Relaxed point defects in SbYSi2Te6As8 (P3)

Each is one defect in a periodic cell, named by the atoms that it adds and removes. Nearby atoms may have rearranged, and its site needn't be the most stable one. Unless it was free, the lattice is the bulk crystal's, which may come from another functional.

One interstitial H atom (As24HSb3Si6Te18Y3, charge +1), loosely relaxed in HSE06:
55
Lattice="10.7674 6.2165 0 0 12.4331 0 0 0 12.5018" pbc="T T T"
Y 3.56 2.096 0.081
Y 7.14 8.302 0.099
Y 10.745 14.535 0.076
Si 3.595 6.23 1.141
Si 0.015 0.03 1.16
Si 7.181 12.47 1.161
Te 5.988 6.129 1.925
Te 2.467 8.325 1.905
Te 9.644 8.341 1.915
Te 2.409 12.371 1.925
Te 6.041 14.566 1.903
Te 9.524 16.669 1.946
Te 2.338 4.223 1.954
Te 5.933 10.455 1.965
Te 9.562 12.423 1.962
H 9.11 13.372 4.482
As 3.703 4.104 5.449
As 5.44 7.253 5.439
As 3.672 10.304 5.433
As 7.254 16.541 5.426
As 0.087 4.078 5.491
As 1.849 7.152 5.503
As 9.025 7.156 5.465
As 0.115 10.319 5.48
As 7.3 10.321 5.484
As 5.411 13.363 5.454
As 1.843 13.463 5.452
As 9.035 13.453 5.994
As 0.027 1.994 6.845
As 5.479 5.182 6.804
As 3.638 8.25 6.828
As 7.243 8.233 6.829
As 5.457 11.304 6.84
As 1.911 11.392 6.815
As 3.647 14.471 6.825
As 9.047 17.524 6.84
As 1.906 5.074 6.863
As 7.035 14.551 6.888
As 0.22 8.33 6.961
As 9.079 11.213 6.961
Te 1.213 2.05 10.582
Te 4.728 4.1 10.583
Te 1.206 6.279 10.608
Te 8.381 6.293 10.607
Te 4.837 8.227 10.565
Te 1.143 10.342 10.592
Te 8.298 10.307 10.617
Te 4.793 12.496 10.612
Te 8.429 14.43 10.556
Si 3.589 6.206 11.351
Si 10.756 6.218 11.37
Si 7.174 12.424 11.37
Sb 0.023 4.129 12.447
Sb 7.188 4.153 12.423
Sb 3.61 10.363 12.44

One interstitial H atom (As24HSb3Si6Te18Y3, charge -1), loosely relaxed in HSE06:
55
Lattice="10.7674 6.2165 0 0 12.4331 0 0 0 12.5018" pbc="T T T"
Y 3.521 2.065 0.113
Y 7.141 8.236 0.085
Y 10.754 14.561 0.063
Si 0.001 12.432 1.105
Si 3.579 6.208 1.177
Si 7.187 12.443 1.754
Te 2.427 8.287 1.927
Te 9.642 8.306 1.893
Te 5.822 10.235 1.944
Te 2.378 12.315 1.934
Te 9.775 12.4 1.908
Te 5.962 14.709 1.908
Te 9.498 16.66 1.941
Te 2.353 4.195 1.988
Te 5.956 6.149 1.965
H 7.185 12.413 3.275
As 0.023 4.139 5.441
As 3.584 10.359 5.444
As 7.236 10.368 5.422
As 5.358 13.457 5.43
As 8.981 13.528 5.415
As 1.791 1.098 5.488
As 3.656 4.17 5.501
As 7.189 4.169 5.453
As 1.785 7.225 5.49
As 8.957 7.228 5.494
As 5.378 7.308 5.507
As 0.065 10.386 5.48
As 3.614 2.088 6.849
As 1.807 5.148 6.843
As 10.73 8.309 6.844
As 5.413 11.375 6.778
As 1.841 11.451 6.841
As 9.004 11.454 6.777
As 7.151 14.505 6.782
As 10.76 14.524 6.834
As 8.999 17.58 6.842
As 5.435 5.232 6.863
As 3.546 8.312 6.851
As 7.192 8.336 6.851
Te 1.137 10.315 10.529
Te 1.238 1.996 10.555
Te 4.689 4.065 10.604
Te 1.196 6.27 10.608
Te 8.384 6.258 10.567
Te 4.825 8.183 10.566
Te 8.323 14.35 10.746
Te 8.264 10.406 10.791
Te 4.863 12.452 10.793
Si 10.761 18.618 11.309
Si 3.568 6.176 11.383
Si 7.144 12.412 11.863
Sb 0 4.167 12.47
Sb 3.635 10.307 12.477
Sb 7.145 16.538 12.455
